Relaxed point defects in SnO10H22Cl6 (P21/c)

Each is one defect in a periodic cell, named by the atoms that it adds and removes. Nearby atoms may have rearranged, and its site needn't be the most stable one. Unless it was free, the lattice is the bulk crystal's, which may come from another functional.

O in place of one Sn atom (Cl24H88O41Sn3, charge -2), relaxed in r2SCAN+rVV10:
156
Lattice="8.9122 -7.047 -0.0066 8.9122 7.047 -0.0066 0.5757 0 13.6509" pbc="T T T"
Cl 14.919 0.952 0.071
Cl 6.619 1.027 0.2
Cl 9.982 -4.376 0.795
Cl 9.766 2.246 0.823
H 6.871 -2.933 0.892
H 3.382 0.326 1.145
O 12.916 2.951 1.334
H 4.982 -3.838 1.387
O 4.42 3.121 1.396
H 12.039 0.029 1.526
H 4.223 2.124 1.629
H 5.357 3.441 1.593
O 6.378 -3.114 1.714
H 2.407 -1.75 1.727
H 12.783 2 1.652
H 10.918 -2.806 1.798
H 12.647 -3.315 1.898
H 12.34 3.666 1.866
O 3.752 0.777 1.971
H 7.361 4.785 1.951
Cl 8.788 -0.732 2.212
O 6.626 4.154 2.216
H 6.987 -3.675 2.27
H 4.46 0.172 2.293
O 12.421 0.558 2.254
Cl 8.809 6.124 2.252
H 8.704 -4.848 2.409
O 11.61 -2.463 2.427
O 11.686 4.766 2.467
H 5.902 -1.703 2.592
H 13.212 0.048 2.571
H 7.084 3.494 2.793
H 8.632 1.949 2.916
H 14.772 -1.653 3.043
H 10.946 4.571 3.082
O 8.154 -4.529 3.167
O 5.468 -1.024 3.174
H 2.453 0.819 3.229
H 11.241 -2.718 3.298
O 14.346 -0.879 3.507
H 4.713 -1.492 3.574
H 11.383 0.701 3.551
O 8.11 2.375 3.62
H 7.832 -5.316 3.661
H 9.238 -3.69 4.064
O 2.086 0.976 4.132
H 7.683 1.639 4.121
H 13.779 -1.258 4.204
H 6.469 -0.297 4.283
H 15.563 -0.054 4.298
H 9.24 3.441 4.312
O 10.858 0.88 4.38
Cl 13.663 2.699 4.533
O 9.919 -3.145 4.567
H 2.828 1.345 4.64
Cl 4.788 2.644 4.588
O 9.97 4.047 4.605
H 1.276 0.001 4.822
O 16.206 0.48 4.847
H 10.043 -0.147 4.949
O 7.068 0.195 4.917
H 11.462 1.317 5.002
H 9.628 5.484 5.04
H 9.541 -1.79 5.055
H 8.428 -0.516 5.236
H 17.504 -0.252 5.162
H 10.288 -3.706 5.272
H 10.462 3.579 5.304
O 9.38 -0.829 5.401
O 9.535 6.445 5.373
H 15.708 0.783 5.628
H 6.535 0.418 5.701
Cl 12.546 -1.506 6.053
Cl 3.874 -1.398 6.092
Cl 7.093 -2.766 6.58
Cl 6.919 4.5 6.557
Sn 13.689 3.484 6.813
Sn 4.694 3.46 6.856
Cl 11.375 -4.575 7.124
Cl 11.394 2.63 7.127
Cl 14.592 1.319 7.578
Cl 5.749 1.4 7.674
H 2.847 -0.727 8.025
H 11.737 -0.655 7.98
O 8.945 0.64 8.13
H 8.091 3.556 8.195
H 9.892 0.317 8.338
O 8.963 -6.519 8.394
H 8.042 -3.686 8.419
H 8.809 1.597 8.448
H 1.001 0.175 8.533
H 8.281 -0.019 8.638
H 8.863 -5.543 8.68
H 6.906 -1.47 8.715
H 15.711 -1.436 8.81
O 2.342 -0.502 8.832
O 11.202 -0.382 8.75
H 17.173 -0.099 8.88
O 8.481 3.035 8.924
O 8.533 -4.13 9.139
Cl 4.772 -2.772 9.115
Cl 13.534 -2.745 9.115
O 7.529 -1.004 9.298
H 11.786 0.197 9.321
H 9.225 3.564 9.329
H 9.248 -3.499 9.445
H 2.942 0.065 9.402
O 16.312 -1.045 9.465
H 10.702 -1.786 9.69
H 4.494 1.523 9.747
H 13.472 1.544 9.744
H 10.779 5.142 9.754
H 7.006 -0.741 10.107
O 10.302 -2.515 10.225
H 7.308 2.831 10.231
H 15.741 -0.801 10.251
O 3.935 0.984 10.334
O 12.825 1.05 10.279
O 10.35 4.407 10.258
H 7.438 -4.49 10.52
H 9.728 -2.084 10.891
H 12.468 1.707 10.935
H 9.789 4.838 10.931
H 3.518 1.624 10.973
O 6.783 2.603 11.031
O 6.682 -4.676 11.114
H 5.13 -0.008 11.114
H 13.872 -0.035 11.069
H 11.345 -3.476 11.273
Cl 9.512 1.001 11.316
H 11.466 3.584 11.336
O 14.603 -0.595 11.442
O 5.952 -0.504 11.364
H 7.372 2.082 11.601
Cl 9.501 -6.574 11.667
H 6.042 -3.585 11.721
O 11.918 -4.046 11.84
H 5.896 3.549 11.757
H 14.238 -1.922 11.917
H 15.873 1.852 11.912
O 12.077 3.051 11.903
H 5.572 -1.94 11.966
H 13.202 -3.297 12.137
H 6.296 -0.061 12.167
O 5.478 -2.891 12.292
O 14.145 -2.901 12.259
H 14.929 -0.089 12.269
H 13.424 3.87 12.258
H 11.424 -4.208 12.704
Cl 8.503 -1.956 12.709
H 11.589 2.854 12.727
Cl 8.508 5.105 12.796
O 9.303 6.588 13.12
Cl 11.731 -0.713 13.242
Cl 3.449 -0.854 13.341
Sn 9.474 0.116 13.606

O in place of one Sn atom (Cl24H88O41Sn3, charge -1, atomic moments summing to 0.8 μB), relaxed in r2SCAN+rVV10:
156
Lattice="8.9122 -7.047 -0.0066 8.9122 7.047 -0.0066 0.5757 0 13.6509" pbc="T T T"
Cl 2.439 -1.163 0.089
Cl 14.977 0.874 0.15
Cl 6.597 1.014 0.23
Cl 10.023 -4.516 0.711
Cl 9.745 2.244 0.748
H 6.878 -2.933 0.886
H 5.028 -3.891 1.419
H 3.288 0.278 1.352
O 12.958 2.891 1.397
O 4.467 3.083 1.4
H 12.051 -0.046 1.477
H 7.451 4.577 1.534
H 12.839 1.913 1.64
H 5.401 3.385 1.577
O 6.393 -3.133 1.71
H 10.932 -2.928 1.688
H 4.285 2.117 1.666
H 12.639 -3.318 1.883
Cl 9.396 6.02 1.88
O 3.766 0.722 2.094
H 12.445 3.511 2.059
O 6.777 4.145 2.092
Cl 8.809 -0.739 2.206
O 12.442 0.477 2.207
H 7.022 -3.671 2.265
O 11.623 -2.552 2.302
H 8.775 -4.785 2.375
H 4.475 0.088 2.381
H 11.214 5.038 2.421
H 13.246 -0.021 2.502
H 5.924 -1.726 2.598
H 7.274 3.507 2.67
H 14.914 -1.644 2.925
H 8.729 1.933 2.948
O 11.85 4.507 2.952
O 8.226 -4.48 3.142
H 11.256 -2.743 3.195
O 5.468 -1.069 3.188
O 14.456 -0.912 3.416
H 2.607 0.825 3.373
H 11.41 0.687 3.498
H 7.916 -5.267 3.643
H 4.724 -1.573 3.573
O 8.17 2.398 3.598
H 11.298 4.164 3.693
H 9.304 -3.606 4.031
H 13.926 -1.334 4.117
H 7.682 1.684 4.081
H 15.597 -0.044 4.25
O 2.122 0.963 4.228
H 6.487 -0.287 4.288
O 10.895 0.93 4.318
O 10.001 -3.053 4.498
H 9.275 3.335 4.453
Cl 13.75 2.576 4.604
Cl 4.81 2.737 4.561
H 1.341 -0.043 4.841
O 16.278 0.469 4.774
H 2.766 1.376 4.828
O 9.976 3.926 4.842
H 10.079 -0.069 4.922
O 7.084 0.238 4.893
H 11.536 1.338 4.924
H 9.589 -1.703 5.02
H 9.672 5.404 5.127
H 10.359 -3.589 5.231
H 8.466 -0.455 5.225
H 17.543 -0.303 5.151
O 9.422 -0.754 5.387
O 9.569 6.391 5.361
H 15.807 0.812 5.556
H 10.35 3.471 5.624
H 6.56 0.456 5.685
Cl 12.645 -1.411 6.032
Cl 3.865 -1.476 6.097
Cl 7.1 -2.739 6.632
Cl 6.973 4.489 6.571
Sn 13.624 -3.519 6.834
Sn 13.723 3.446 6.859
Cl 11.364 -4.462 7.097
Cl 11.445 2.527 7.214
Cl 5.688 1.418 7.649
Cl 14.67 1.325 7.666
H 2.842 -0.712 7.919
H 11.656 -0.684 7.936
O 8.913 -6.489 8.246
O 8.834 0.557 8.155
H 7.986 3.454 8.223
H 9.789 0.235 8.334
H 0.951 0.208 8.373
H 7.938 -3.722 8.484
H 8.711 1.519 8.472
H 8.809 -5.533 8.599
O 2.303 -0.481 8.704
O 11.12 -0.44 8.716
H 8.187 -0.079 8.698
H 17.147 -0.078 8.75
H 15.707 -1.436 8.756
H 6.775 -1.512 8.882
O 8.419 2.961 8.948
Cl 13.564 -2.727 9.119
O 8.449 -4.17 9.187
Cl 4.75 -2.767 9.151
H 9.217 3.485 9.238
H 2.873 0.082 9.297
H 11.696 0.143 9.29
O 7.425 -1.033 9.425
O 16.306 -1.017 9.398
H 9.169 -3.531 9.467
H 10.624 -1.805 9.647
H 4.41 1.499 9.594
H 13.353 1.507 9.631
H 10.764 5.127 9.565
O 10.345 4.4 10.092
O 10.226 -2.518 10.206
H 6.926 -0.732 10.225
H 15.735 -0.748 10.168
O 12.744 1.03 10.225
O 3.872 1.043 10.267
H 7.516 3.059 10.477
H 7.362 -4.431 10.643
H 9.733 4.841 10.713
H 3.466 1.759 10.836
H 9.648 -2.072 10.857
H 12.392 1.712 10.854
H 13.839 0.052 11.036
H 5.018 0.135 11.123
H 11.29 -3.412 11.193
H 11.391 3.586 11.2
O 6.636 -4.572 11.286
Cl 9.446 0.934 11.296
Cl 9.435 -6.38 11.428
O 14.574 -0.507 11.407
O 7.196 3.116 11.409
O 5.773 -0.406 11.477
O 11.888 -3.983 11.743
H 5.973 -3.52 11.819
O 11.987 3.08 11.809
H 14.156 -1.797 11.904
H 7.579 2.36 11.887
H 5.904 3.731 11.917
H 5.433 -1.876 12.002
H 13.144 -3.209 12.079
H 15.841 1.935 12.063
H 14.907 -0.029 12.236
H 6.161 0.07 12.241
H 13.293 3.89 12.2
O 5.326 -2.82 12.34
O 14.049 -2.767 12.287
Cl 8.46 5.263 12.429
H 11.406 -4.182 12.603
H 11.471 2.876 12.615
Cl 8.442 -1.984 12.727
O 9.262 6.733 12.802
Cl 11.702 -0.744 13.2
Sn 9.455 0.083 13.592

Cl in place of one O atom (Cl25H88O39Sn4, charge +1), relaxed in r2SCAN+rVV10:
156
Lattice="8.9122 -7.047 -0.0066 8.9122 7.047 -0.0066 0.5757 0 13.6509" pbc="T T T"
Sn 8.884 -6.985 -0.005
Cl 6.676 0.944 0.224
Cl 15.546 1.013 0.2
Cl 9.886 2.204 0.689
Cl 9.88 -4.889 0.762
H 6.915 -2.863 1.117
H 6.984 4.169 1.128
H 3.294 0.006 1.389
H 12.217 0.007 1.441
O 4.176 2.885 1.383
O 13.062 2.851 1.556
H 5.127 3.21 1.557
H 5.098 -3.848 1.67
H 4.045 1.917 1.688
H 12.427 -3.525 1.889
O 6.446 -3.091 1.941
H 12.942 1.881 1.853
O 6.466 3.914 1.914
H 10.989 -2.089 1.997
H 12.402 3.51 2.027
H 10.963 4.961 2.019
O 3.693 0.495 2.135
Cl 8.928 -0.725 2.232
O 12.598 0.454 2.223
Cl 8.82 6.268 2.254
H 7.075 -3.628 2.496
H 4.419 -0.074 2.517
H 7.068 3.364 2.488
O 11.632 -2.54 2.57
H 13.333 -0.123 2.575
O 11.595 4.55 2.633
H 8.722 -5.002 2.84
H 14.875 -1.751 2.837
H 5.93 -1.716 2.839
H 8.731 1.996 2.879
H 11.124 -2.803 3.377
O 5.513 -1.003 3.39
O 14.46 -1.042 3.392
H 2.527 0.718 3.432
H 11.067 4.299 3.43
O 8.134 -4.532 3.46
H 11.448 0.715 3.498
O 8.132 2.484 3.472
H 7.71 -5.238 4.013
H 4.919 -1.463 4.011
H 13.879 -1.505 4.025
H 7.703 1.789 4.035
O 2.023 0.979 4.241
H 9.239 -3.61 4.309
O 10.926 1 4.289
H 9.217 3.438 4.345
H 6.586 -0.137 4.365
H 15.519 -0.131 4.351
Cl 4.763 2.65 4.59
Cl 13.672 2.707 4.623
O 9.971 -3.039 4.677
O 9.937 4.018 4.72
H 2.675 1.414 4.818
H 1.229 0.002 4.926
H 10.137 -0.006 4.948
O 7.196 0.397 4.948
O 16.112 0.425 4.928
H 11.568 1.437 4.875
H 9.614 -1.623 5.123
H 9.592 5.452 5.152
H 8.527 -0.329 5.285
H 17.441 -0.287 5.278
H 10.369 -3.518 5.43
O 9.479 -0.66 5.441
O 9.479 6.423 5.445
H 10.345 3.54 5.468
H 6.681 0.639 5.741
H 15.588 0.668 5.715
Cl 12.664 -1.43 6.019
Cl 3.781 -1.396 6.123
Cl 6.988 4.45 6.522
Cl 7.025 -2.624 6.581
Sn 13.635 -3.524 6.841
Sn 4.745 -3.517 6.888
Cl 11.379 -4.46 7.191
Cl 11.391 2.631 7.226
Cl 5.706 1.417 7.703
Cl 14.634 1.408 7.681
H 11.661 -0.765 7.867
H 2.803 -0.772 8.012
O 8.932 0.631 8.087
H 8.01 3.488 8.14
O 8.903 -6.46 8.192
H 8.002 -3.53 8.259
H 9.878 0.278 8.265
H 0.933 0.265 8.37
H 8.806 1.586 8.414
H 8.793 -5.509 8.491
H 8.286 -0.003 8.602
O 11.14 -0.505 8.655
H 17.147 -0.066 8.725
H 15.776 -1.464 8.78
H 6.84 -1.43 8.777
O 2.279 -0.506 8.799
O 8.414 3.007 8.896
O 8.42 -4.004 9.015
Cl 13.625 -2.671 9.116
Cl 4.75 -2.708 9.19
H 11.751 0.018 9.239
O 7.517 -1.008 9.335
H 9.139 3.567 9.253
H 9.179 -3.436 9.373
O 16.407 -1.027 9.381
H 2.87 0.055 9.353
H 13.38 1.372 9.547
H 10.669 -1.871 9.6
H 4.544 1.468 9.585
H 10.704 5.268 9.726
H 7.509 -4.256 10.074
H 7.049 -0.671 10.123
O 10.285 -2.585 10.174
H 15.878 -0.764 10.178
O 12.833 0.919 10.221
H 7.26 2.795 10.217
O 4.053 1.051 10.328
O 10.278 4.549 10.284
H 12.358 1.615 10.716
O 6.933 -4.609 10.898
H 9.754 -2.128 10.857
H 3.628 1.793 10.87
H 9.642 4.983 10.895
H 4.961 0.386 11.004
H 11.096 3.826 11.045
H 11.394 -3.456 11.126
H 13.975 0.028 11.103
O 6.815 2.553 11.065
Cl 9.529 -6.175 11.325
Cl 9.545 0.861 11.289
H 6.399 -3.899 11.411
H 7.543 -5.066 11.52
O 14.735 -0.507 11.458
O 5.797 -0.207 11.467
H 7.522 2.192 11.628
O 11.996 -3.991 11.715
O 11.717 3.161 11.688
H 5.535 -1.135 11.816
H 6.01 3.539 11.752
H 14.385 -1.915 11.943
H 12.587 3.614 11.992
H 13.324 -3.212 12.105
H 15.109 -0.026 12.227
H 6.252 0.264 12.219
O 14.267 -2.879 12.267
H 11.47 -4.245 12.502
Cl 5.356 -2.839 12.542
H 11.22 2.881 12.503
Cl 8.636 -2.09 12.81
Cl 8.475 5.002 12.803
Cl 2.779 -0.886 13.317
Cl 11.831 -0.829 13.289
Sn 9.549 0.039 13.589

Cl in place of one H atom (Cl25H87O40Sn4, charge -2), relaxed in r2SCAN+rVV10:
156
Lattice="8.9122 -7.047 -0.0066 8.9122 7.047 -0.0066 0.5757 0 13.6509" pbc="T T T"
Sn 8.856 -0.177 0.077
Cl 15.282 0.999 0.166
Cl 6.612 0.779 0.355
Cl 9.963 -4.636 0.903
H 6.767 -2.966 0.954
Cl 9.842 1.776 1.175
H 7.043 4.25 1.164
H 4.919 -3.811 1.449
H 3.36 0.208 1.394
O 4.244 2.942 1.401
O 12.862 2.917 1.367
H 12.198 0.001 1.479
H 5.197 3.269 1.57
H 12.803 1.959 1.71
O 6.268 -3.133 1.778
H 4.085 1.979 1.751
H 12.516 -3.461 1.899
H 12.249 3.591 1.948
O 6.496 4.003 1.939
H 11.058 -2.132 1.957
O 12.577 0.513 2.22
O 3.689 0.633 2.242
Cl 8.755 -1.169 2.291
H 10.88 5.076 2.268
H 6.873 -3.677 2.352
H 13.378 0.015 2.538
Cl 8.972 6.065 2.493
H 8.647 -4.827 2.599
O 11.72 -2.435 2.604
H 4.42 0.05 2.568
H 7.08 3.49 2.558
H 5.888 -1.722 2.714
O 11.584 4.533 2.697
H 14.956 -1.604 2.829
H 8.648 2.111 2.912
O 8.072 -4.479 3.317
O 5.517 -1.041 3.332
H 11.182 -2.761 3.362
O 14.527 -0.91 3.392
H 11.439 0.692 3.505
H 2.482 0.771 3.482
H 11.136 4.216 3.517
O 8.068 2.544 3.575
H 7.779 -5.251 3.859
H 4.891 -1.518 3.907
H 13.932 -1.387 3.999
H 7.642 1.806 4.077
H 9.197 -3.61 4.164
H 6.561 -0.197 4.312
O 10.889 0.923 4.298
O 2.038 0.992 4.34
H 15.653 -0.081 4.356
H 9.197 3.466 4.423
Cl 13.704 2.614 4.503
Cl 4.73 2.738 4.53
O 9.925 -3.073 4.598
O 9.953 3.986 4.811
H 10.09 -0.075 4.926
O 7.144 0.353 4.91
O 16.246 0.465 4.941
H 2.722 1.428 4.873
H 11.492 1.35 4.93
H 1.294 -0.017 5.026
H 9.559 -1.687 5.087
H 9.659 5.444 5.228
H 10.29 -3.601 5.334
H 8.48 -0.389 5.254
H 17.536 -0.295 5.346
O 9.425 -0.725 5.424
H 10.328 3.469 5.553
O 9.56 6.402 5.567
H 6.609 0.587 5.693
H 15.708 0.737 5.71
Cl 3.792 -1.484 5.955
Cl 12.635 -1.353 6.012
Cl 7.025 -2.659 6.403
Cl 6.941 4.507 6.456
Sn 13.604 -3.467 6.79
Sn 13.685 3.46 6.775
Cl 11.345 -4.36 7.123
Cl 11.451 2.479 7.083
Cl 5.661 1.444 7.563
Cl 14.642 1.375 7.614
H 2.84 -0.481 7.752
O 8.849 -6.352 8.076
H 8.077 -3.433 8.149
H 11.794 -0.523 8.07
H 7.847 3.443 8.13
H 0.897 0.384 8.232
O 8.952 0.697 8.187
H 8.742 -5.399 8.432
H 9.895 0.408 8.421
O 2.274 -0.274 8.518
H 8.743 1.681 8.476
H 8.288 0.022 8.647
H 17.139 0.059 8.631
H 6.845 -1.418 8.696
H 15.656 -1.343 8.792
O 11.248 -0.299 8.847
O 8.437 -3.963 8.885
O 8.324 3.02 8.87
Cl 4.763 -2.686 9.022
Cl 13.612 -2.664 9.073
H 9.11 3.648 9.107
H 10.614 5.273 9.137
H 2.84 0.2 9.186
H 9.185 -3.454 9.299
O 7.5 -0.984 9.269
O 16.342 -0.917 9.33
H 11.81 0.28 9.434
O 10.322 4.404 9.49
H 10.71 -1.756 9.715
H 4.527 1.534 9.741
H 13.463 1.709 9.952
H 7.004 -0.737 10.096
H 7.284 -4.295 10.193
O 10.302 -2.519 10.19
H 15.902 -0.685 10.181
H 7.215 2.733 10.189
O 3.946 0.946 10.253
O 12.822 1.171 10.45
H 10.382 4.454 10.461
O 6.709 -4.569 10.945
H 9.704 -2.131 10.857
H 3.471 1.531 10.889
O 6.669 2.409 10.949
Cl 9.581 -5.907 11.06
H 5.137 -0.007 11.055
H 12.413 1.798 11.106
H 11.339 -3.486 11.206
H 13.954 0.052 11.191
O 5.932 -0.527 11.353
H 7.293 -5.072 11.547
O 14.687 -0.533 11.505
Cl 9.51 0.725 11.472
H 7.323 2.053 11.575
H 6.003 -3.547 11.694
H 5.9 3.482 11.679
O 11.96 -3.974 11.805
H 14.325 -1.958 11.908
H 5.529 -1.935 11.919
H 13.21 -3.276 12.067
O 14.185 -2.933 12.195
H 6.262 -0.079 12.157
O 5.429 -2.883 12.265
H 15.093 -0.066 12.288
O 12.121 3.03 12.29
H 13.353 3.841 12.275
Cl 10.355 3.84 12.456
H 11.458 -4.195 12.622
Cl 8.209 4.597 12.659
Cl 8.499 -2.231 12.781
H 12.169 2.628 13.178
Cl 3.485 -0.501 13.303
Cl 11.74 -1.005 13.403
Sn 0.755 0.116 13.548

Cl in place of one H atom (Cl25H87O40Sn4, charge +3, atomic moments summing to 0.8 μB), relaxed in r2SCAN+rVV10:
156
Lattice="8.9122 -7.047 -0.0066 8.9122 7.047 -0.0066 0.5757 0 13.6509" pbc="T T T"
Cl 6.734 0.995 0.261
Cl 15.53 0.723 0.412
Cl 9.99 2.178 0.635
Cl 9.822 -4.914 0.759
H 6.946 4.186 1.104
H 3.361 -0.002 1.342
H 12.264 0.08 1.32
H 7.139 -2.789 1.382
O 4.149 2.914 1.403
O 13.236 2.945 1.458
H 5.103 3.241 1.566
H 4.03 1.944 1.694
H 13.054 1.965 1.722
H 5.254 -3.788 1.763
H 12.41 -3.496 1.928
H 12.492 3.609 1.934
O 6.444 3.951 1.904
H 11.013 4.89 1.969
O 6.575 -3.098 2.113
H 10.988 -2.046 2.071
O 3.709 0.49 2.108
O 12.647 0.55 2.086
Cl 8.944 -0.771 2.184
Cl 9.007 6.105 2.177
H 4.439 -0.056 2.513
H 13.351 -0.041 2.481
H 7.064 3.418 2.476
O 11.7 4.495 2.535
O 11.639 -2.51 2.626
H 7.161 -3.671 2.695
H 14.825 -1.712 2.807
H 8.737 2.058 2.806
H 8.792 -5.043 2.984
H 5.976 -1.688 2.98
H 11.138 -2.784 3.433
O 14.404 -1.004 3.359
H 2.494 0.693 3.389
H 11.443 0.745 3.378
O 8.171 2.553 3.424
H 11.22 4.215 3.359
O 5.536 -0.937 3.452
O 8.175 -4.586 3.584
H 13.785 -1.471 3.949
H 7.759 1.863 4.006
H 7.74 -5.304 4.116
H 4.949 -1.348 4.112
O 1.994 0.973 4.193
O 10.968 1.008 4.203
H 15.49 -0.172 4.346
H 9.318 3.451 4.253
H 9.253 -3.596 4.403
H 6.622 -0.04 4.377
Cl 4.663 2.672 4.644
Cl 13.645 2.702 4.618
O 10.057 4.007 4.633
O 9.983 -3.01 4.746
H 2.647 1.45 4.734
H 11.649 1.43 4.754
H 1.233 -0.01 4.908
H 10.179 0.029 4.891
O 16.106 0.35 4.934
O 7.245 0.494 4.946
H 9.633 -1.571 5.135
H 9.661 5.422 5.11
H 17.461 -0.361 5.261
H 8.572 -0.253 5.271
O 9.52 -0.596 5.421
H 10.427 3.516 5.391
O 9.508 6.381 5.425
H 10.375 -3.464 5.518
H 15.596 0.584 5.731
H 6.746 0.732 5.749
Cl 12.649 -1.383 6.148
Cl 3.755 -1.379 6.165
Cl 6.979 -2.582 6.519
Cl 6.932 4.402 6.531
Sn 13.573 -3.527 6.891
Sn 13.642 3.532 6.878
Cl 11.305 -4.396 7.303
Cl 11.39 2.634 7.274
Cl 5.592 1.377 7.726
Cl 14.621 1.416 7.686
H 11.58 -0.961 7.981
H 2.752 -0.795 8.018
H 8.033 -3.462 8.093
O 8.802 0.589 8.054
H 7.898 3.417 8.093
O 8.83 -6.417 8.174
H 9.732 0.27 8.205
H 0.861 0.351 8.339
H 8.683 1.556 8.373
H 8.69 -5.475 8.468
H 8.175 -0.05 8.615
H 15.822 -1.494 8.718
H 17.09 -0.074 8.719
O 11.068 -0.659 8.769
O 2.245 -0.531 8.821
O 8.322 2.947 8.849
O 8.357 -3.888 8.928
H 6.714 -1.403 8.918
H 9.078 3.497 9.139
Cl 4.782 -2.69 9.202
Cl 13.627 -2.717 9.189
O 16.42 -1.037 9.34
H 11.698 -0.097 9.324
O 7.461 -0.996 9.396
H 2.856 0.002 9.371
H 13.308 1.226 9.434
H 7.575 -3.876 9.513
H 10.597 -1.67 9.506
H 9.481 -3.039 9.603
H 10.672 5.328 9.621
H 4.617 1.411 9.653
O 10.163 -2.485 10.136
H 15.869 -0.788 10.127
H 7.076 -0.641 10.224
O 12.773 0.828 10.154
H 7.223 2.752 10.219
O 10.232 4.564 10.165
O 4.125 1.01 10.415
H 12.309 1.567 10.601
H 10.935 3.937 10.744
H 9.592 4.942 10.824
H 9.664 -2.101 10.902
H 4.869 0.421 11.002
H 3.699 1.759 10.981
H 13.963 -0.038 11.08
O 6.784 2.5 11.067
H 11.463 -3.574 11.2
O 6.782 -4.607 11.297
Cl 9.524 0.834 11.264
Cl 9.344 -6.008 11.36
O 14.745 -0.55 11.415
O 11.704 3.149 11.514
H 7.683 -4.998 11.582
O 5.844 -0.281 11.566
H 7.486 2.109 11.618
O 12.04 -4.108 11.783
H 6.061 3.481 11.776
H 12.475 3.685 11.808
H 5.625 -1.188 11.863
H 14.437 -1.961 11.954
H 13.416 -3.235 12.233
H 15.115 -0.09 12.194
O 5.239 -2.887 12.291
O 14.352 -2.907 12.328
H 6.292 0.169 12.33
H 11.225 2.868 12.332
H 11.5 -4.352 12.569
Cl 5.942 -4.164 12.637
Cl 8.579 4.983 12.679
Cl 8.521 -2.067 12.752
Cl 2.863 -0.785 13.077
Cl 11.778 -0.921 13.206
Sn 0.611 0.001 13.635
Sn 9.565 0.058 13.583

Cl in place of one Sn atom (Cl25H88O40Sn3, charge -1), loosely relaxed in r2SCAN+rVV10:
156
Lattice="8.9122 -7.047 -0.0066 8.9122 7.047 -0.0066 0.5757 0 13.6509" pbc="T T T"
Cl 0.01 -0.005 -0.001
Sn 8.913 -0.002 -0.004
Cl 14.82 1.016 0.061
Cl 6.65 0.898 0.299
Cl 9.796 -5.044 0.699
Cl 9.854 2.113 0.822
H 6.863 -2.846 0.986
H 6.979 4.344 1.141
O 4.174 2.915 1.341
H 4.997 -3.79 1.441
H 3.477 0.093 1.376
H 12.17 0.119 1.394
O 12.94 2.978 1.398
H 5.108 3.282 1.484
H 4.078 1.931 1.712
H 12.844 2.017 1.689
H 12.432 -3.507 1.842
O 6.375 -3.051 1.806
H 2.47 -1.826 1.888
O 6.438 4.031 1.893
H 11.001 -2.026 1.988
H 12.384 3.647 1.998
O 3.779 0.623 2.191
O 12.475 0.551 2.217
Cl 8.817 6.351 2.165
Cl 8.869 -0.848 2.268
H 6.975 -3.613 2.359
H 13.27 0.038 2.519
H 7.028 3.467 2.46
O 11.608 -2.528 2.557
H 4.53 0.097 2.573
H 8.616 -4.986 2.695
O 11.729 4.714 2.652
H 5.956 -1.679 2.756
H 14.825 -1.64 2.801
H 8.674 2.094 2.781
H 11.076 -2.793 3.346
H 11.003 4.491 3.275
O 8.087 -4.504 3.358
O 5.586 -0.994 3.375
O 14.42 -0.94 3.376
H 2.605 0.778 3.404
O 8.09 2.531 3.431
H 11.399 0.755 3.47
H 7.667 -5.203 3.919
H 4.926 -1.463 3.917
H 13.829 -1.412 3.99
H 7.7 1.804 3.98
H 9.202 -3.61 4.228
O 2.059 1.013 4.203
H 15.489 -0.08 4.312
O 10.885 1.002 4.286
H 9.178 3.489 4.259
H 6.621 -0.154 4.351
Cl 4.814 2.721 4.539
Cl 13.685 2.709 4.537
O 9.925 -3.05 4.631
O 9.9 4.083 4.608
H 1.237 0.052 4.84
H 2.677 1.427 4.827
H 10.135 -0.003 4.937
O 7.219 0.41 4.923
O 16.105 0.465 4.883
H 11.518 1.448 4.874
H 9.593 -1.617 5.116
H 9.576 5.501 5.066
H 17.433 -0.229 5.2
H 8.529 -0.319 5.283
H 10.357 3.603 5.326
H 10.323 -3.555 5.368
O 9.478 -0.661 5.447
O 9.473 6.474 5.358
H 6.7 0.665 5.711
H 15.6 0.712 5.683
Cl 3.792 -1.394 6.036
Cl 12.655 -1.42 6.023
Cl 7.034 -2.64 6.543
Cl 7.002 4.49 6.554
Sn 4.746 -3.525 6.816
Sn 4.746 3.525 6.822
Cl 11.4 -4.49 7.088
Cl 11.371 2.64 7.093
Cl 5.75 1.423 7.618
Cl 14.608 1.394 7.599
H 11.702 -0.664 7.927
H 2.802 -0.711 7.95
O 8.925 0.662 8.189
O 8.927 -6.476 8.278
H 8.044 -3.602 8.309
H 8.079 3.556 8.268
H 0.967 0.228 8.434
H 9.874 0.32 8.352
H 8.809 1.619 8.518
H 8.824 -5.502 8.568
O 11.183 -0.409 8.715
H 8.267 0.003 8.697
H 6.886 -1.446 8.759
H 15.722 -1.428 8.816
O 2.297 -0.464 8.75
H 17.163 -0.052 8.795
O 8.501 -4.083 9.028
O 8.477 3.051 9.005
Cl 4.716 -2.708 9.101
Cl 13.59 -2.721 9.098
O 7.517 -1.001 9.349
H 2.912 0.081 9.321
H 11.783 0.153 9.287
H 9.223 -3.49 9.377
O 16.343 -1.012 9.438
H 9.2 3.612 9.407
H 4.573 1.412 9.642
H 10.703 -1.805 9.657
H 13.477 1.463 9.723
H 10.735 5.203 9.713
O 10.312 -2.532 10.205
H 7.002 -0.755 10.165
H 15.8 -0.776 10.237
O 3.982 0.94 10.258
O 12.817 0.994 10.264
H 7.326 2.797 10.29
O 10.315 4.506 10.276
H 7.399 -4.492 10.36
H 3.578 1.639 10.833
H 9.729 -2.096 10.857
H 12.446 1.678 10.882
H 9.786 4.992 10.938
O 6.675 -4.716 10.985
H 13.873 -0.096 11.067
H 5.131 -0.039 11.117
O 6.797 2.532 11.08
H 11.375 -3.468 11.177
H 11.425 3.615 11.277
O 5.926 -0.551 11.419
O 14.623 -0.622 11.45
Cl 9.532 0.848 11.367
Cl 9.589 -6.345 11.473
H 6.018 -3.649 11.641
H 7.404 2.028 11.649
O 11.965 -4.033 11.743
H 15.937 1.825 11.748
O 12.024 3.052 11.83
H 5.972 3.509 11.797
H 5.558 -2.019 11.948
H 14.324 -1.93 11.927
H 13.295 -3.282 12.152
O 5.461 -2.98 12.238
H 6.231 -0.119 12.242
H 13.403 3.788 12.196
O 14.228 -2.915 12.296
H 14.926 -0.092 12.266
H 11.426 -4.345 12.496
H 11.535 2.849 12.651
Cl 8.548 -2.116 12.812
Cl 8.605 5.045 12.934
Cl 11.749 -0.901 13.334
Cl 3.589 -1.013 13.575
